Relaxed surfaces of LiNa7 (P4/mmm)

Miller indices refer to the conventional cell with roughly a = 5.8 Å, c = 8.3 Å. A slab's termination, or an adsorbate's site, needn't be the most stable one. Unless it was free, the lattice is the bulk crystal's, which may come from another functional.

A (100) slab (3 Li and 21 Na atoms), relaxed in r2SCAN with the first 8 atoms held:
24
Lattice="5.8969 0 0 0 8.1823 0 0 0 29.5622" pbc="T T F"
Na 2.948 0 13.307
Na 0 1.948 13.307
Na 2.948 4.091 13.307
Na 0 6.234 13.307
Li 0 0 16.255
Na 2.948 1.948 16.255
Na 0 4.091 16.255
Na 2.948 6.234 16.255
Na 2.948 0 7.348
Na 2.948 4.091 7.37
Na 0 2 7.61
Na 0 6.182 7.61
Na 2.948 1.946 10.315
Na 2.948 6.236 10.315
Li 0 0 10.388
Na 0 4.091 10.452
Na 0 1.979 19.103
Na 0 6.203 19.103
Na 2.948 0 19.295
Na 2.948 4.091 19.311
Li 0 0 21.796
Na 0 4.091 22.024
Na 2.948 1.917 22.27
Na 2.948 6.265 22.27

A (001) slab (2 Li and 14 Na atoms), relaxed in r2SCAN with the first 8 atoms held:
16
Lattice="5.8969 0 0 0 5.8969 0 0 0 29.0417" pbc="T T F"
Na 2.948 0 11.307
Na 0 2.948 11.307
Na 0 0 13.449
Na 2.948 2.948 13.449
Na 2.948 0 15.592
Na 0 2.948 15.592
Li 0 0 17.541
Na 2.948 2.948 17.541
Na 2.948 0 7.373
Na 0 2.948 7.373
Li 0 0 9.366
Na 2.948 2.948 9.37
Na 2.948 0 19.492
Na 0 2.948 19.492
Na 0 0 21.615
Na 2.948 2.948 21.721

A (112) slab (4 Li and 28 Na atoms), relaxed in r2SCAN:
32
Lattice="8.3394 0 0 0 11.6832 0 0 0 23.7197" pbc="T T F"
Na 2.155 11.317 7.221
Na 6.185 11.317 7.221
Na 4.17 2.67 7.442
Na 0 2.705 7.579
Na 2.138 5.716 7.594
Na 6.202 5.716 7.594
Na 0 8.516 7.612
Li 4.17 8.555 7.945
Na 4.17 11.443 10.176
Na 0 11.549 10.186
Li 0 5.605 10.318
Na 2.161 2.826 10.454
Na 6.179 2.826 10.454
Na 4.17 5.73 10.459
Na 2.004 8.516 10.529
Na 6.335 8.516 10.529
Na 2.166 11.651 13.191
Na 6.174 11.651 13.191
Na 0 2.755 13.261
Na 2.009 5.658 13.266
Na 6.331 5.658 13.266
Li 4.17 2.88 13.401
Na 4.17 8.619 13.533
Na 0 8.725 13.544
Li 0 11.613 15.775
Na 2.032 2.769 16.126
Na 6.307 2.769 16.126
Na 4.17 5.78 16.141
Na 4.17 11.651 16.108
Na 0 5.814 16.278
Na 2.015 8.851 16.499
Na 6.325 8.851 16.499

A (113) slab (5 Li and 35 Na atoms), relaxed in r2SCAN with the first 14 atoms held:
40
Lattice="8.3394 0 0 4.1697 14.9475 0 0 0 25.5805" pbc="T T F"
Na 4.17 6.719 11.323
Na 8.339 6.719 11.323
Na 6.255 9.636 11.975
Na 10.424 9.636 11.975
Li 4.17 12.448 12.464
Na 8.339 12.448 12.464
Na 2.085 0.311 12.953
Na 6.255 0.311 12.953
Na 4.17 3.229 13.605
Na 8.339 3.229 13.605
Na 2.085 6.147 14.258
Na 6.255 6.147 14.258
Na 4.17 8.958 14.747
Li 8.339 8.958 14.747
Na 2.104 1.275 7.51
Na 6.237 1.282 7.511
Na 4.166 4.204 7.818
Li 8.343 4.115 8.143
Na 2.004 7.049 8.365
Na 6.335 7.046 8.363
Na 8.337 10.086 9.021
Na 4.171 10.058 9.094
Na 6.255 13.114 9.665
Na 10.422 13.115 9.663
Li 4.17 0.99 10.254
Na 8.34 1.022 10.276
Na 2.141 3.792 10.699
Na 6.198 3.791 10.697
Na 6.227 11.786 15.164
Na 10.452 11.788 15.165
Na 4.17 14.748 15.887
Na 8.339 14.711 15.968
Na 2.159 2.833 16.57
Na 6.181 2.833 16.57
Li 4.17 5.718 16.812
Na 8.339 5.688 17.093
Na 6.216 8.552 17.538
Na 10.462 8.554 17.539
Na 8.339 11.552 18.018
Na 4.171 11.683 18.123
